Relaxed structures from a DFT study of Pt on Si's site in Si (Fd-3m)

They can include metastable forms and reference structures, such as a clean host or a free molecule. Learned potentials proposed many of the starting structures, and made any amorphous part.

A periodic cell (PtSi255, charge +1, net moment 1 μB), relaxed in r2SCAN:
256
Lattice="-10.8885 10.8885 10.8885 10.8885 -10.8885 10.8885 10.8885 10.8885 -10.8885" pbc="T T T"
Si 9.527 9.528 -9.525
Si 8.166 10.888 -8.166
Si 6.805 9.529 -6.805
Si 12.247 9.524 -6.806
Si 6.804 14.967 -6.805
Si 8.163 8.164 -5.446
Si 13.61 8.163 -5.447
Si 5.446 10.887 -5.441
Si 10.887 10.887 -5.447
Si 5.449 16.321 -5.437
Si 14.974 4.089 -4.077
Si 6.804 6.803 -4.083
Si 12.248 6.804 -4.085
Si 4.085 9.528 -4.08
Si 9.527 9.526 -4.086
Si 6.809 12.25 -4.08
Si 4.083 14.963 -4.077
Si 16.335 2.723 -2.723
Si 8.164 5.443 -2.723
Si 13.605 5.452 -2.714
Si 5.447 8.165 -2.721
Si 10.886 8.164 -2.727
Si 2.722 10.887 -2.719
Si 8.172 10.885 -2.719
Si 5.447 13.605 -2.718
Si 2.727 16.309 -2.698
Si 4.081 1.361 -1.355
Si 1.359 4.084 -1.358
Si 6.804 4.083 -1.363
Si 12.248 4.081 -1.362
Si 4.086 6.8 -1.366
Si 9.53 6.806 -1.36
Si 1.36 9.527 -1.36
Si 6.812 9.527 -1.357
Si 4.084 12.246 -1.358
Si 4.083 17.688 -1.352
Si 1.36 20.414 -1.353
Si 1.358 14.957 -1.346
Si -0.001 0.001 0.004
Si 5.443 0 0.004
Si 16.335 0.001 -0.003
Si 2.721 2.725 0.003
Si 8.163 2.72 -0.002
Si 13.61 2.719 -0.003
Si 5.447 5.445 -0.001
Si 10.886 5.439 -0.002
Si 16.326 5.446 0.005
Si 2.721 8.163 -0.003
Si 8.178 8.17 0.004
Si 13.585 8.183 0.017
Si -0.001 10.887 0.002
Si 5.447 10.886 0.001
Si 2.724 13.602 0.009
Si 0 16.33 0.004
Si 2.722 19.052 0.005
Si 4.083 -1.363 1.363
Si 9.527 -1.359 1.362
Si 14.972 -1.36 1.36
Si 1.359 1.365 1.362
Si 6.805 1.361 1.363
Si 12.247 1.36 1.358
Si 17.693 1.36 1.361
Si 4.085 4.086 1.362
Si 9.527 4.08 1.36
Si 14.969 4.077 1.361
Si 1.36 6.806 1.361
Si 6.812 6.809 1.361
Si 12.248 6.795 1.368
Si -1.363 9.528 1.362
Si 4.085 9.525 1.359
Si 9.544 9.536 1.37
Si 1.359 12.246 1.365
Si 6.808 12.248 1.362
Si -1.363 14.97 1.364
Si 4.084 14.968 1.365
Si 1.36 17.69 1.365
Si 5.446 -2.725 2.724
Si 10.887 -2.719 2.724
Si 16.332 -2.719 2.723
Si 2.72 0 2.722
Si 8.166 0 2.722
Si 13.609 0 2.722
Si -0.004 2.727 2.723
Si 5.446 2.725 2.721
Si 10.887 2.719 2.721
Si 16.332 2.719 2.722
Si 2.722 5.447 2.721
Si 8.172 5.447 2.719
Si 13.61 5.435 2.726
Si -0.001 8.168 2.721
Si 5.447 8.167 2.72
Si 10.906 8.168 2.724
Si 2.723 10.888 2.722
Si 8.171 10.888 2.722
Si -0.001 13.609 2.724
Si 5.447 13.61 2.724
Si 2.722 16.33 2.724
Si -0.004 19.05 2.722
Si 9.527 -4.08 4.084
Si 14.969 -4.077 4.083
Si 6.805 -1.361 4.082
Si 12.247 -1.36 4.087
Si -1.361 1.361 4.082
Si 4.083 1.363 4.082
Si 9.527 1.359 4.083
Si 14.972 1.36 4.085
Si 1.36 4.086 4.08
Si 6.809 4.086 4.084
Si 12.248 4.076 4.086
Si -1.363 6.807 4.081
Si 4.084 6.809 4.08
Si 9.533 6.805 4.094
Si 14.969 6.787 4.094
Si -4.082 9.526 4.085
Si 1.359 9.531 4.08
Si 6.808 9.528 4.082
Si 12.298 9.463 4.149
Si -1.363 12.249 4.083
Si 4.085 12.252 4.086
Si 1.36 14.97 4.084
Si -1.368 17.688 4.084
Si 5.447 -5.445 5.445
Si 10.886 -5.439 5.447
Si 8.163 -2.72 5.447
Si 13.61 -2.719 5.448
Si 5.443 0 5.441
Si 10.884 0.001 5.449
Si -2.721 2.72 5.443
Si 2.722 2.725 5.44
Si 8.167 2.721 5.442
Si 13.61 2.717 5.447
Si -0.001 5.447 5.441
Si 5.447 5.448 5.439
Si 10.889 5.435 5.449
Si -2.722 8.163 5.447
Si 2.724 8.175 5.436
Si 8.167 8.167 5.444
Si -0.001 10.89 5.443
Si 5.447 10.891 5.444
Si -2.732 13.605 5.439
Si 2.721 13.614 5.448
Si -0.004 16.329 5.443
Si 13.625 8.108 5.503
Si 9.53 -6.806 6.805
Si 6.804 -4.083 6.808
Si 12.248 -4.081 6.807
Si 4.081 -1.361 6.8
Si 9.521 -1.362 6.812
Si 1.36 1.363 6.798
Si 6.805 1.361 6.8
Si 12.249 1.358 6.809
Si -1.364 4.086 6.799
Si 4.083 4.089 6.797
Si 9.524 4.077 6.809
Si -4.084 6.804 6.807
Si 1.358 6.82 6.791
Si 6.805 6.805 6.806
Si 12.239 6.767 6.844
Si -6.808 9.516 6.824
Si -1.363 9.53 6.804
Si 4.084 9.531 6.802
Si 9.533 9.517 6.806
Si -4.099 12.25 6.797
Si 1.36 12.25 6.804
Si 6.811 12.25 6.802
Si -1.367 14.969 6.803
Si 2.727 5.468 8.143
Si 10.886 -8.164 8.172
Si 13.605 -5.452 8.159
Si 8.164 -5.443 8.168
Si 5.438 -2.718 8.168
Si 10.884 -2.721 8.171
Si 2.722 0.003 8.157
Si 8.156 0.004 8.174
Si 0.001 2.727 8.157
Si 5.449 2.729 8.155
Si 10.888 2.718 8.169
Si -2.721 5.443 8.168
Si 8.167 5.445 8.166
Si -5.44 8.159 8.178
Si 0 8.17 8.164
Si 5.447 8.172 8.163
Si 10.889 8.161 8.176
Si -8.167 10.885 8.176
Si -2.733 10.884 8.16
Si 2.722 10.89 8.164
Si 8.172 10.892 8.164
Si -5.451 13.606 8.165
Si -0.004 13.609 8.163
Si 9.527 -9.527 9.531
Si 6.804 -6.803 9.528
Si 4.085 -4.071 9.54
Si 9.521 -4.081 9.53
Si 1.36 -1.355 9.517
Si 6.79 -1.362 9.536
Si -1.355 1.372 9.527
Si 4.081 1.372 9.509
Si 9.525 1.359 9.53
Si -4.083 4.083 9.527
Si 1.351 4.121 9.49
Si 6.804 4.085 9.526
Si -1.364 6.811 9.525
Si 4.083 6.814 9.522
Si 9.524 6.802 9.534
Si -4.084 9.528 9.533
Si 1.36 9.531 9.524
Si 6.809 9.527 9.525
Si 4.085 12.249 9.524
Si -1.368 12.25 9.522
Si 2.737 2.78 10.831
Si 8.163 -8.164 10.89
Si 10.884 -5.44 10.89
Si 8.157 -2.717 10.894
Si 0.018 0.001 10.891
Si 5.419 0.023 10.9
Si -2.721 2.721 10.889
Si 8.166 2.725 10.886
Si -5.442 5.44 10.894
Si 0.001 5.453 10.884
Si 5.449 5.456 10.881
Si -2.721 8.168 10.891
Si 2.722 8.171 10.886
Si 8.167 8.169 10.89
Si -0.004 10.888 10.884
Si 9.52 -6.799 12.249
Si 6.79 -4.074 12.249
Si 1.411 1.425 12.185
Si 6.806 1.363 12.248
Si -1.355 4.083 12.239
Si 4.081 4.102 12.239
Si -4.079 6.802 12.25
Si 1.36 6.813 12.248
Si 4.051 -1.325 12.285
Si 6.805 6.81 12.25
Si 8.156 -5.437 13.615
Si 5.419 -2.71 13.633
Pt 2.625 -0.001 13.611
Si 8.163 0 13.611
Si 0.018 2.719 13.609
Si 5.419 2.711 13.588
Si -2.716 5.441 13.614
Si 8.156 5.437 13.606
Si 2.722 5.454 13.607
Si 4.051 1.325 14.936
Si -1.344 1.353 14.964
Si -4.077 4.08 14.973
Si 1.36 4.094 14.966
Si 6.79 4.074 14.973
Si -6.804 6.802 14.971
Si 0.017 -0.002 16.331
Si 5.419 -0.023 16.322
Si -2.71 2.718 16.329
Si 2.696 2.705 16.316
Si 5.438 5.443 16.328
Si 1.36 1.355 17.705
Si 4.085 4.071 17.682
